Relaxed structures: amorphous SiO2/HfO2 with an oxide layer of 50% Al and 50% Ce

Each slab has the added oxide between SiO2 below and HfO2 above. Learned potentials melted, quenched and relaxed it. DFT then relaxed only its middle, for up to 12 steps.

A slab (Al4Ce4Hf24O110Si24), relaxed in r2SCAN:
166
Lattice="10.5 0 0 0 10.5 0 0 0 29" pbc="T T F"
O 6.88 1.986 5.319
O 9.453 3.037 5.308
O 0.9 5.006 5.412
O 8.8 5.603 5.533
O 7.811 8.13 5.554
O 8.746 0.333 5.692
O 3.539 5.602 5.71
O 6.226 5.941 5.812
Si 8.409 1.913 5.895
Si 9.922 4.499 5.928
O 1.839 7.519 5.923
O 4.389 0.881 5.971
O 4.967 3.49 6.018
Si 5.539 1.998 6.242
Si 2.026 5.938 6.176
Si 7.684 6.596 6.155
O 10.185 8.838 6.241
O 2.057 10.131 6.223
Si 4.941 5.082 6.328
Si 8.664 9.329 6.302
Si 1.22 8.806 6.665
Si 3.386 0.126 7.013
O 8.416 2.32 7.466
O 10.035 4.465 7.557
O 3.985 9.291 7.698
O 5.978 1.661 7.787
O 1.813 5.718 7.777
O 7.998 6.759 7.77
O 8.048 9.364 7.822
O 4.933 5.23 7.932
O 3.024 1.074 8.256
O 1.264 8.725 8.287
O 1.68 3.224 8.355
Si 0.859 4.606 8.472
O 5.887 7.891 8.481
Si 7.259 2.281 8.581
Si 7.469 8.053 8.622
Si 4.512 8.521 9
Si 2.834 2.394 9.15
O 6.803 3.716 9.148
Si 5.333 4.393 9.235
O 4.195 3.255 9.392
O 10.326 0.135 9.505
O 3.651 7.289 9.681
Si 0.686 9.249 9.724
O 7.848 1.341 9.753
O 0.579 4.892 10.019
O 7.693 8.137 10.202
O 4.729 9.665 10.151
O 5.445 5.465 10.438
Si 9.23 0.893 10.477
O 10.189 8.194 10.489
O 2.304 2.122 10.655
O 1.834 9.446 10.859
Si 4.325 6.513 10.959
O 9.865 2.151 11.234
Si 8.817 8.604 11.253
Ce 0.96 3.501 11.557
O 8.811 10.223 11.552
Si 4.866 9.355 11.733
O 4.923 7.731 11.844
O 3.418 5.501 11.91
O 6.182 10.012 12.359
Si 2.048 9.391 12.478
O 3.61 9.9 12.641
O 8.441 8.091 12.721
O 0.126 4.828 12.96
O 1.994 7.898 13.169
O 4.647 3.453 13.331
Si 4.088 4.974 13.34
O 1.033 10.296 13.334
O 5.261 6.027 13.688
Hf 7.367 9.827 13.904
O 8.189 5.722 13.983
Si 9.652 5.128 14.207
O 7.783 1.248 14.261
Al 8.681 7.408 14.36
O 2.888 5.08 14.454
Ce 5.473 2.012 14.706
O 10.281 6.528 14.92
O 6.934 7.889 14.9
O 9.214 9.145 14.869
Al 0.285 10.002 14.891
Ce 2.036 6.925 15.048
Si 5.633 6.862 15.029
O 5.677 10.294 15.016
O 9.644 3.823 15.149
O 4.305 7.848 15.365
O 3.67 1.295 15.502
O 0.04 1.083 15.648
Hf 8.877 2.192 15.764
O 1.566 9.023 15.821
Hf 3.863 9.885 15.987
O 5.955 5.674 16.077
O 6.897 2.46 16.399
O 4.967 10.025 17.645
O 2.538 10.396 17.643
O 9.486 2.621 17.686
O 2.438 6.923 17.71
Ce 1.08 1.798 17.765
O 1.855 3.924 17.946
O 0.072 6.922 17.934
O 7.456 0.168 18.031
O 5.007 3.567 17.996
Hf 6.209 5.363 18.005
O 5.172 7.21 17.994
O 10.42 10.311 17.967
Hf 1.247 8.733 18.12
O 7.643 6.882 18.172
Hf 6.66 2.174 18.433
Hf 6.536 8.755 18.358
Al 1.227 5.537 18.501
O 7.604 4.072 18.795
Hf 3.834 0.053 19.336
O 2.757 1.82 19.348
Hf 9.026 0.117 19.399
Hf 3.546 3.688 19.375
Hf 3.769 7.072 19.395
Hf 9.212 7.062 19.391
Al 9.188 3.304 19.54
O 2.673 8.808 19.578
O 10.218 5.069 19.653
O 8.035 8.813 19.688
O 5.27 1.565 19.78
O 0.014 1.856 19.829
O 8.045 1.86 19.841
O 5.101 5.354 19.813
O 2.516 5.453 19.778
O 0.019 8.647 19.836
O 5.249 8.863 19.895
O 4.038 0.008 21.491
O 9.287 0.005 21.487
O 4.037 3.506 21.491
O 9.286 3.501 21.483
O 4.037 7.006 21.49
O 9.284 7.004 21.483
O 1.317 0.004 21.681
O 6.567 0.01 21.685
O 1.317 3.507 21.678
O 6.565 3.508 21.684
O 1.316 7.005 21.683
O 6.566 7.009 21.69
Hf 0.202 1.755 21.964
Hf 5.451 1.758 21.974
Hf 0.204 5.254 21.965
Hf 5.454 5.258 21.975
Hf 0.204 8.755 21.966
Hf 5.455 8.759 21.973
Hf 2.789 0.005 23.073
Hf 8.041 0.007 23.073
Hf 2.787 3.505 23.074
Hf 8.041 3.505 23.072
Hf 2.79 7.004 23.075
Hf 8.044 7.006 23.074
O 9.339 1.756 23.443
O 4.088 5.257 23.449
O 9.339 5.253 23.44
O 4.088 8.755 23.446
O 9.34 8.751 23.442
O 1.645 1.758 23.49
O 4.087 1.755 23.45
O 6.896 1.759 23.498
O 1.645 5.255 23.495
O 6.898 5.256 23.501
O 1.645 8.756 23.496
O 6.898 8.762 23.5

A slab (Al4Ce4Hf24O110Si24), relaxed in r2SCAN:
166
Lattice="10.5 0 0 0 10.5 0 0 0 29" pbc="T T F"
O 8.882 0.385 5.053
O 0.942 1.291 5.146
O 3.593 0.827 5.28
O 0.524 9.231 5.276
O 6.196 0.616 5.365
O 0.556 6.672 5.507
Si 10.387 0.167 5.633
O 7.774 2.646 5.846
O 2.601 3.229 5.788
Si 7.65 1.052 5.899
Si 2.325 1.642 5.889
O 9.667 4.363 6.004
O 2.803 8.039 6.012
Si 1.197 8.036 6.128
O 5.389 7.23 6.195
Si 4.857 0.524 6.264
O 7.023 5.058 6.269
Si 8.195 3.984 6.625
O 4.294 5.002 6.6
Si 0.125 5.529 6.574
Si 5.708 5.776 6.857
Si 4.173 8.086 6.873
Si 2.924 4.26 7.003
O 4.696 9.592 6.965
O 10.269 0.291 7.243
O 1.544 5.079 7.234
O 7.701 0.554 7.451
O 2.305 1.253 7.492
O 4.858 1.587 7.522
O 9.619 6.216 7.668
O 0.794 8.129 7.726
O 8.791 8.791 8.148
O 8.339 3.732 8.222
Si 8.999 10.402 8.153
Si 3.509 1.893 8.399
O 3.242 3.494 8.409
O 5.988 5.991 8.444
O 3.883 7.493 8.366
Si 9.894 7.629 8.404
O 8.936 0.384 9.683
O 3.637 1.156 9.8
Si 8.388 3.704 9.875
Ce 4.76 6.537 9.966
O 10.149 7.479 9.989
O 9.928 3.276 10.194
O 7.436 2.461 10.359
Si 7.752 0.914 10.684
O 7.993 4.972 10.835
O 6.438 10.489 10.761
O 3.882 5.03 10.946
O 0.749 1.149 11.182
Hf 4.424 0.176 11.267
O 4.625 8.464 11.262
Si 0.369 2.72 11.368
O 1.705 3.592 11.483
Si 0.168 7.557 11.522
O 1.51 6.753 11.792
O 0.182 9.177 11.979
O 6.824 7.318 12.099
O 2.69 10.067 12.101
O 8.46 0.634 12.154
Si 1.181 10.491 12.221
Al 7.988 5.936 12.319
O 4.65 1.69 12.427
O 9.374 7.079 12.419
Ce 2.644 5.045 12.634
Si 5.327 7.83 12.567
O 10.123 2.839 12.82
Ce 8.304 9.275 12.962
O 4.618 6.534 13.196
O 5.602 9.176 13.499
O 0.873 0.633 13.757
O 4.568 3.955 13.816
Si 5.004 2.331 13.867
O 7.672 5.411 14.019
O 6.576 2.013 14.142
Si 0.278 2.205 14.174
O 1.528 3.134 14.592
O 1.484 5.762 14.685
O 1.337 8.453 14.75
O 9.471 9.634 14.662
O 4.068 1.659 14.991
Hf 5.454 5.415 15.023
O 7.41 8.513 15.07
Si 5.833 8.898 15.126
O 9.671 1.925 15.273
Al 0.633 9.97 15.349
Si 0.936 7.079 15.465
O 4.942 7.616 15.476
Al 8.476 5.59 15.632
O 9.735 6.91 15.586
Ce 7.597 2.422 15.994
O 6.073 3.814 15.986
Hf 2.206 4.281 16.137
Al 8.947 8.564 16.061
O 5.543 10.124 16.082
O 3.87 5.483 16.273
O 6.96 6.191 16.411
O 1.632 0.376 16.47
Hf 3.596 0.987 16.76
O 8.77 4.309 16.779
O 1.698 7.054 16.935
O 10.369 9.17 16.941
Hf 3.709 7.465 17.215
O 2.788 2.755 17.251
O 7.673 0.63 17.378
O 3.455 9.436 17.471
O 1.014 4.612 17.584
O 8.137 8.049 17.59
Si 6.963 6.909 17.866
O 5.66 7.85 18.029
O 5.005 1.157 18.179
Hf 5.966 10.012 18.166
Hf 1.463 9.837 18.351
O 10.162 2.49 18.608
O 9.858 6.357 18.799
Hf 8.736 1.143 19.03
Hf 9.187 4.397 18.984
O 2.405 0.95 19.098
Hf 1.691 2.973 19.066
O 7.272 6.005 19.143
O 3.273 7.324 19.083
Hf 1.44 6.102 19.202
Hf 9.43 8.316 19.216
O 10.201 10.286 19.248
O 7.635 2.845 19.344
O 2.987 4.548 19.281
O 0.927 8.15 19.414
O 7.559 9.749 19.449
O 0.478 4.431 20.01
O 5.045 9.702 20.195
O 4.925 2.678 20.573
O 4.961 6.176 20.638
O 8.451 7.896 20.936
Hf 3.867 0.932 21.012
O 8.356 0.992 21.032
O 2.454 2.622 21.047
O 8.418 4.574 20.966
Hf 3.925 7.91 21.05
Hf 3.998 4.439 21.079
O 2.421 6.275 21.113
O 2.653 9.663 21.132
Hf 6.884 2.691 21.363
Hf 6.883 6.195 21.363
Hf 6.884 9.692 21.366
O 5.994 0.942 21.988
O 10.469 2.683 22.019
O 5.995 4.443 21.981
O 10.468 6.188 22.022
O 5.993 7.942 21.99
O 10.468 9.686 22.031
Hf 9.406 0.94 22.735
Hf 9.408 4.441 22.723
Hf 9.406 7.941 22.731
O 3.046 0.938 22.909
O 3.048 4.442 22.907
O 3.05 7.941 22.919
Hf 1.72 2.688 22.956
Hf 1.721 6.189 22.958
Hf 1.721 9.686 22.961
O 8.192 2.69 23.082
O 8.19 6.185 23.078
O 8.189 9.686 23.088
O 0.68 0.941 23.805
O 0.681 4.436 23.795
O 0.679 7.935 23.803

A slab (Al4Ce4Hf24O110Si24), relaxed in r2SCAN:
166
Lattice="10.5 0 0 0 10.5 0 0 0 29" pbc="T T F"
O 8.595 2.858 5.226
O 0.786 3.398 5.403
O 10.207 0.818 5.491
O 5.875 2.416 5.548
O 2.65 5.409 5.565
O 3.262 2.797 5.701
Si 10.053 2.413 5.829
O 3.583 8.041 5.775
O 1.741 9.798 5.767
O 4.184 0.282 5.987
Si 7.246 3.088 6.128
Si 2.167 3.931 6.106
Si 4.482 1.883 6.232
O 9.866 8.601 6.185
O 5.073 6.066 6.339
Si 0.245 10.005 6.301
O 7.181 4.684 6.41
Si 3.532 6.531 6.379
O 7.477 7.368 6.376
Si 3.209 9.513 6.362
Si 6.567 6.095 6.913
Si 8.673 8.107 7.209
O 10.048 2.59 7.439
O 7.49 2.323 7.537
O 2.063 4.099 7.74
O 4.572 2.184 7.821
O 2.935 6.519 7.899
O 0.291 10.341 7.891
O 3.147 9.309 7.965
O 8.343 9.506 8.004
Si 8.811 2.454 8.459
O 6.499 6.269 8.534
O 8.938 7.068 8.478
Si 2.335 5.307 8.811
Si 9.527 10.202 8.901
O 8.984 1.14 9.398
Si 4.787 1.834 9.395
O 9.173 3.626 9.467
Si 7.705 6.612 9.509
Si 3.259 9.723 9.54
O 1.004 5.774 9.601
O 3.518 0.83 9.687
O 3.408 5.094 9.943
O 5.122 3.287 9.996
O 5.99 1.008 10.152
O 1.835 9.419 10.213
O 9.846 9.517 10.326
O 7.632 5.241 10.375
O 4.303 8.829 10.422
O 7.211 7.552 10.72
Si 8.738 4.231 10.906
Si 4.377 4.328 10.984
Si 0.709 5.946 11.184
Si 0.658 9.053 11.21
O 9.881 5.147 11.521
O 5.344 5.49 11.592
O 0.503 7.503 11.576
Si 6.121 0.904 11.779
O 8.335 3.056 11.885
Si 6.492 6.602 11.923
O 3.518 3.433 11.972
O 7.603 0.313 12.087
Ce 9.63 1.395 12.139
Si 4.467 8.784 12.072
O 1.76 5.396 12.258
O 5.107 10.26 12.416
O 5.692 7.836 12.65
O 0.617 9.948 12.55
O 5.812 2.2 12.707
O 0.751 2.601 12.653
O 3.146 8.33 12.84
Al 2.114 3.73 12.912
O 7.607 6.005 12.931
O 9.318 0.388 14.089
Ce 2.085 6.788 14.208
O 8.491 8.111 14.153
Ce 7.13 9.737 14.233
Si 8.274 6.51 14.343
Al 0.302 9.852 14.325
Si 5.704 2.225 14.375
O 2.647 4.385 14.44
O 4.444 1.327 14.807
O 7.063 1.387 14.803
O 9.703 5.865 14.802
O 0.853 8.323 14.917
O 5.669 3.667 15.122
O 7.223 6.11 15.505
O 3.856 6.749 15.552
O 0.552 0.384 15.736
O 5.753 9.12 15.661
Hf 9.066 1.279 16.036
O 8.384 3.137 16.237
O 1.603 5.826 16.216
Al 4.272 8.343 16.192
O 3.098 9.704 16.248
Al 3.728 0.938 16.339
Hf 3.402 4.612 16.311
O 8.056 10.136 16.483
Hf 6.984 4.486 16.596
O 2.855 2.537 16.701
Hf 10.215 5.895 16.773
Ce 1.145 9.583 17.544
O 5.176 4.523 17.59
O 10.18 7.728 17.632
O 4.937 0.697 17.657
O 10.1 1.309 17.839
O 0.141 4.195 17.839
O 4.932 8.155 17.804
Hf 6.532 9.605 17.78
O 8.403 5.398 17.893
O 2.682 4.632 18.215
Hf 1.501 2.714 18.344
O 2.289 0.686 18.512
O 2.25 8.247 18.803
O 7.479 8.161 18.773
O 7.352 0.333 19.054
O 8.024 2.936 19.398
Hf 9.324 4.368 19.434
Hf 4.106 1.084 19.489
Hf 4.228 4.321 19.457
Hf 9.252 7.949 19.46
Hf 4.011 7.962 19.529
Hf 8.972 1.201 19.552
O 2.852 2.743 19.785
O 10.144 9.722 19.823
O 0.081 2.744 20.007
O 5.292 2.67 19.98
O 4.85 6.186 20.001
O 10.128 6.208 20.034
O 4.902 9.722 19.996
O 9.17 0.973 21.648
O 9.165 4.473 21.649
O 3.92 0.967 21.654
O 3.916 4.471 21.652
O 3.919 7.971 21.655
O 9.168 7.965 21.652
O 6.447 0.967 21.841
O 6.443 4.467 21.842
O 6.445 7.968 21.843
O 1.196 0.966 21.85
O 1.194 4.468 21.854
O 1.196 7.961 21.853
Hf 0.081 2.717 22.136
Hf 5.33 2.717 22.133
Hf 0.079 6.214 22.142
Hf 5.329 6.217 22.132
Hf 0.083 9.715 22.135
Hf 5.329 9.718 22.136
Hf 2.667 0.965 23.239
Hf 7.917 0.967 23.231
Hf 2.668 4.465 23.24
Hf 7.914 4.467 23.233
Hf 2.667 7.964 23.242
Hf 7.914 7.966 23.234
O 3.96 2.716 23.605
O 9.208 2.719 23.604
O 3.963 6.217 23.608
O 9.209 6.216 23.613
O 3.96 9.72 23.611
O 9.209 9.72 23.602
O 1.518 2.716 23.666
O 6.766 2.717 23.659
O 1.52 6.215 23.672
O 6.767 6.218 23.657
O 1.518 9.713 23.665
O 6.768 9.718 23.66

A slab (Al4Ce4Hf24O110Si24), relaxed in r2SCAN:
166
Lattice="10.5 0 0 0 10.5 0 0 0 29" pbc="T T F"
O 2.804 2.815 5.381
O 8.186 3.61 5.363
O 5.684 2.677 5.529
O 4.209 0.537 5.592
O 9.304 6.249 5.619
O 7.726 0.898 5.747
O 0.268 4.088 5.702
O 0.856 7.983 5.804
Si 4.201 2.12 5.955
Si 7.235 2.443 6.037
Si 9.264 4.665 6.036
O 8.827 8.846 6.046
O 6.186 9.282 6.025
O 3.549 8.567 6.112
Si 1.425 3.113 6.273
Si 9.853 7.605 6.355
Si 4.667 9.713 6.413
Si 7.643 9.903 6.438
O 0.707 1.694 6.667
Si 2.077 8.446 6.788
O 1.689 9.894 7.392
O 4.124 2.274 7.56
O 8.797 4.752 7.591
O 7.365 2.613 7.66
O 1.978 3.761 7.658
Si 0.971 0.713 7.95
O 2.145 7.383 8.02
O 10.065 7.369 7.982
O 4.688 10.034 8.002
O 7.71 10.076 8.049
Si 2.926 2.761 8.527
Si 7.881 3.848 8.577
O 10.11 0.345 8.713
O 1.993 1.491 8.957
Si 0.854 7.152 8.985
O 6.641 4.6 9.326
Si 8.735 10.242 9.262
O 1.013 5.605 9.559
Si 5.011 9.97 9.583
O 8.857 3.279 9.742
O 3.231 3.83 9.703
O 5.595 0.924 9.983
O 8.777 8.813 10.015
O 6.146 8.865 9.969
O 4.84 6.505 10.091
O 0.893 8.171 10.237
O 8.198 0.771 10.358
Si 2.018 4.675 10.516
Si 6.145 5.647 10.49
O 3.736 9.628 10.508
O 7.425 6.658 10.649
Si 7.435 8.252 10.722
Si 8.402 2.276 10.907
O 1.435 3.397 11.354
Si 5.721 1.596 11.455
O 6.948 2.659 11.488
O 2.594 5.798 11.529
O 4.298 2.299 11.635
Ce 3.688 7.573 11.587
O 10.477 10.178 11.736
Si 0.588 8.627 11.791
Ce 2.378 1.531 11.929
O 9.515 2.149 12.047
O 5.823 5.118 12.002
O 7.374 8.74 12.269
O 2.073 8.763 12.45
O 6.075 0.482 12.614
O 10.219 7.64 12.687
Si 9.94 0.791 12.816
Si 7.154 9.981 13.274
O 8.59 0.302 13.629
O 0.766 1.207 13.613
Si 5.407 5.223 13.578
O 3.448 1.208 13.722
O 4.322 6.488 13.74
O 4.83 3.748 13.999
O 6.647 5.818 14.469
Si 4.072 2.438 14.677
O 6.912 9.399 14.739
Ce 0.407 7.287 14.801
O 0.024 9.533 15.029
O 0.937 5.343 15.151
O 2.331 7.934 15.207
O 2.617 2.864 15.273
Al 3.748 6.957 15.45
Ce 1.518 0.359 15.675
O 5.015 1.684 15.709
Hf 6.838 7.327 15.754
Al 2.162 4.383 16.003
Hf 8.61 10.208 15.963
O 8.677 8.174 16.125
O 3.666 5.326 16.152
O 5.013 8.007 16.174
O 10.106 1.227 16.313
O 7.069 0.301 17.191
O 6.611 6.192 17.343
O 1.389 3.872 17.486
O 1.403 9.674 17.468
Hf 5.235 1.509 17.711
O 6.369 3.297 17.661
O 1.078 6.724 17.736
O 4.106 10.183 17.848
O 3.88 3.092 17.865
O 9.261 3.183 18.004
Hf 4.974 4.884 18.022
O 9.138 6.619 18.034
O 9.327 10.141 17.973
Al 4.733 8.475 18.122
Al 9.979 1.511 18.165
O 4.048 6.81 18.156
Hf 10.313 4.959 18.288
Hf 10.323 8.332 18.302
O 1.131 1.462 18.843
O 6.397 8.499 18.822
Hf 2.369 3.162 19.239
Hf 7.515 6.652 19.244
Hf 2.465 10.227 19.242
Hf 7.596 10.23 19.218
Hf 7.583 3.205 19.271
Hf 2.394 6.702 19.329
O 6.375 1.377 19.436
O 6.325 4.995 19.567
O 8.909 1.408 19.7
O 1.108 4.949 19.747
O 3.621 4.886 19.675
O 1.145 8.462 19.714
O 3.668 8.552 19.734
O 3.525 1.432 19.768
O 8.829 4.921 19.788
O 8.807 8.435 19.77
O 2.446 3.189 21.403
O 7.697 3.197 21.406
O 2.452 6.695 21.402
O 7.7 6.693 21.407
O 2.45 10.2 21.406
O 7.701 10.194 21.407
O 4.975 3.192 21.6
O 10.225 3.195 21.602
O 4.978 6.695 21.603
O 10.228 6.693 21.596
O 4.98 10.194 21.597
O 10.227 10.194 21.604
Hf 3.861 1.442 21.89
Hf 9.113 1.443 21.89
Hf 3.864 4.943 21.886
Hf 9.111 4.944 21.891
Hf 3.865 8.445 21.888
Hf 9.114 8.443 21.891
Hf 1.199 3.192 22.989
Hf 6.446 3.192 22.99
Hf 1.2 6.692 22.985
Hf 6.45 6.693 22.993
Hf 1.199 10.193 22.992
Hf 6.448 10.193 22.99
O 0.051 1.444 23.418
O 2.492 1.445 23.366
O 5.299 1.443 23.416
O 7.74 1.446 23.361
O 0.052 4.946 23.416
O 2.494 4.942 23.356
O 5.301 4.943 23.415
O 7.743 4.945 23.366
O 0.052 8.441 23.416
O 2.494 8.445 23.358
O 5.302 8.447 23.418
O 7.744 8.443 23.363

A slab (Al4Ce4Hf24O110Si24), relaxed in r2SCAN:
166
Lattice="10.5 0 0 0 10.5 0 0 0 29" pbc="T T F"
O 7.322 1.73 5.35
O 6.641 9.567 5.43
O 9.236 10.458 5.459
O 7.495 7.1 5.616
O 0.609 8.67 5.575
O 7.77 4.581 5.668
O 1.306 0.767 5.818
Si 7.697 0.242 5.902
O 10.034 6.24 5.881
O 4.83 7.526 6.017
O 2.22 6.694 6.075
Si 0.179 10.134 6.113
Si 6.352 8.117 6.162
O 3.028 2.708 6.289
Si 7.357 3.101 6.256
Si 8.454 5.959 6.258
O 4.219 4.967 6.378
Si 0.727 7.261 6.376
Si 3.73 6.478 6.642
O 5.844 3.1 6.874
Si 1.938 1.7 6.99
Si 4.263 3.494 7.045
O 8.655 2.882 7.185
O 7.672 0.173 7.536
O 6.643 8.289 7.745
O 0.143 10.117 7.743
O 0.671 2.4 7.791
O 8.443 6.073 7.891
O 0.541 7.594 7.976
O 2.887 0.908 8.077
O 3.634 6.554 8.24
Si 9.725 2.888 8.372
Si 7.491 9.409 8.545
O 3.903 3.24 8.637
Si 0.024 8.908 8.824
O 10.012 4.357 9.007
O 8.899 8.771 8.981
Si 3.52 1.793 9.297
Si 8.979 5.532 9.295
O 9.206 2.006 9.631
Si 3.737 6.763 9.793
O 6.65 9.759 9.843
O 4.883 1.194 9.873
O 7.754 4.943 10.224
O 4.986 5.859 10.348
O 2.365 6.049 10.287
O 9.782 6.526 10.286
O 0.543 9.176 10.342
O 2.371 1.916 10.412
O 3.859 8.256 10.477
Si 6.061 0.475 10.711
O 7.204 1.494 11.127
Si 8.929 1.709 11.242
O 9.154 0.104 11.646
O 0.053 2.039 11.798
Si 1.615 2.359 11.773
O 1.725 3.973 11.849
Si 7.796 4.582 11.789
Si 2.213 5.467 11.768
Si 10.307 9.497 11.83
Si 9.93 6.674 11.88
Si 4.532 8.733 11.921
O 5.278 10.184 11.924
Si 5.158 5.956 11.955
O 8.456 3.172 12.211
O 5.543 7.491 12.266
O 9.454 8.137 12.302
O 6.309 4.878 12.446
O 0.988 6.405 12.375
O 8.885 5.595 12.574
O 3.641 5.692 12.555
O 2.479 1.714 12.989
O 0.916 9.62 12.991
O 3.494 8.89 13.145
Ce 1.717 7.959 14.338
Ce 3.486 0.545 14.386
O 6.771 7.114 14.378
O 0.947 3.493 14.609
Ce 9.474 3.914 14.594
O 10.434 6.897 14.678
O 3.86 4.117 14.835
O 5.386 1.771 15.056
Hf 8.55 7.474 15.14
O 5.345 9.606 15.302
O 8.083 2.733 15.446
O 3.36 6.927 15.366
Ce 5.773 3.933 15.499
Al 2.38 3.523 15.582
Hf 5.345 7.616 15.608
O 8.758 9.325 15.669
O 2.503 9.608 15.713
O 8.334 5.524 15.768
Al 5.883 0.51 16.134
O 2.769 1.913 16.156
O 5.3 5.773 16.634
O 1.932 4.523 16.994
O 7.052 7.721 17.059
O 7.223 0.588 17.252
Al 2.928 9.033 17.34
O 4.644 0.643 17.47
O 4.4 3.643 17.53
O 7.137 3.917 17.509
O 9.738 3.961 17.471
Hf 3.326 5.932 17.516
O 9.562 7.427 17.502
O 1.896 7.555 17.471
O 4.377 7.982 17.54
O 9.769 0.628 17.598
Hf 8.627 9.365 17.637
Hf 8.5 2.291 17.849
Hf 8.439 5.638 17.781
Al 3.531 2.065 17.858
O 2.133 9.973 18.539
O 1.913 2.293 18.716
Hf 0.806 4.043 18.838
Hf 0.681 0.627 19.047
Hf 5.78 4.03 19.005
Hf 0.559 7.37 18.959
Hf 5.883 7.652 18.952
Hf 5.916 0.471 19.088
O 7.202 9.286 19.122
O 1.875 5.736 19.18
O 7.033 5.871 19.164
O 7.128 2.205 19.297
O 4.531 5.812 19.308
O 9.849 5.718 19.396
O 10.045 9.238 19.373
O 4.55 2.193 19.494
O 9.885 2.373 19.471
O 4.728 9.317 19.581
O 0.538 0.532 21.127
O 5.788 0.532 21.116
O 0.537 4.03 21.123
O 5.785 4.035 21.116
O 0.539 7.536 21.122
O 5.787 7.532 21.114
O 3.26 0.536 21.309
O 8.513 0.533 21.316
O 3.256 4.033 21.308
O 8.511 4.034 21.316
O 3.261 7.534 21.316
O 8.509 7.536 21.311
Hf 4.376 2.285 21.595
Hf 9.628 2.284 21.608
Hf 4.374 5.783 21.598
Hf 9.624 5.786 21.601
Hf 4.377 9.285 21.596
Hf 9.628 9.284 21.607
Hf 1.795 0.533 22.707
Hf 7.04 0.532 22.702
Hf 1.79 4.032 22.706
Hf 7.037 4.033 22.702
Hf 1.79 7.533 22.706
Hf 7.037 7.533 22.701
O 0.496 2.285 23.084
O 2.94 2.283 23.125
O 5.744 2.286 23.069
O 8.185 2.283 23.129
O 0.492 5.787 23.074
O 2.934 5.779 23.126
O 5.74 5.784 23.073
O 8.182 5.786 23.125
O 0.498 9.282 23.081
O 2.941 9.287 23.125
O 5.744 9.284 23.07
O 8.186 9.281 23.129
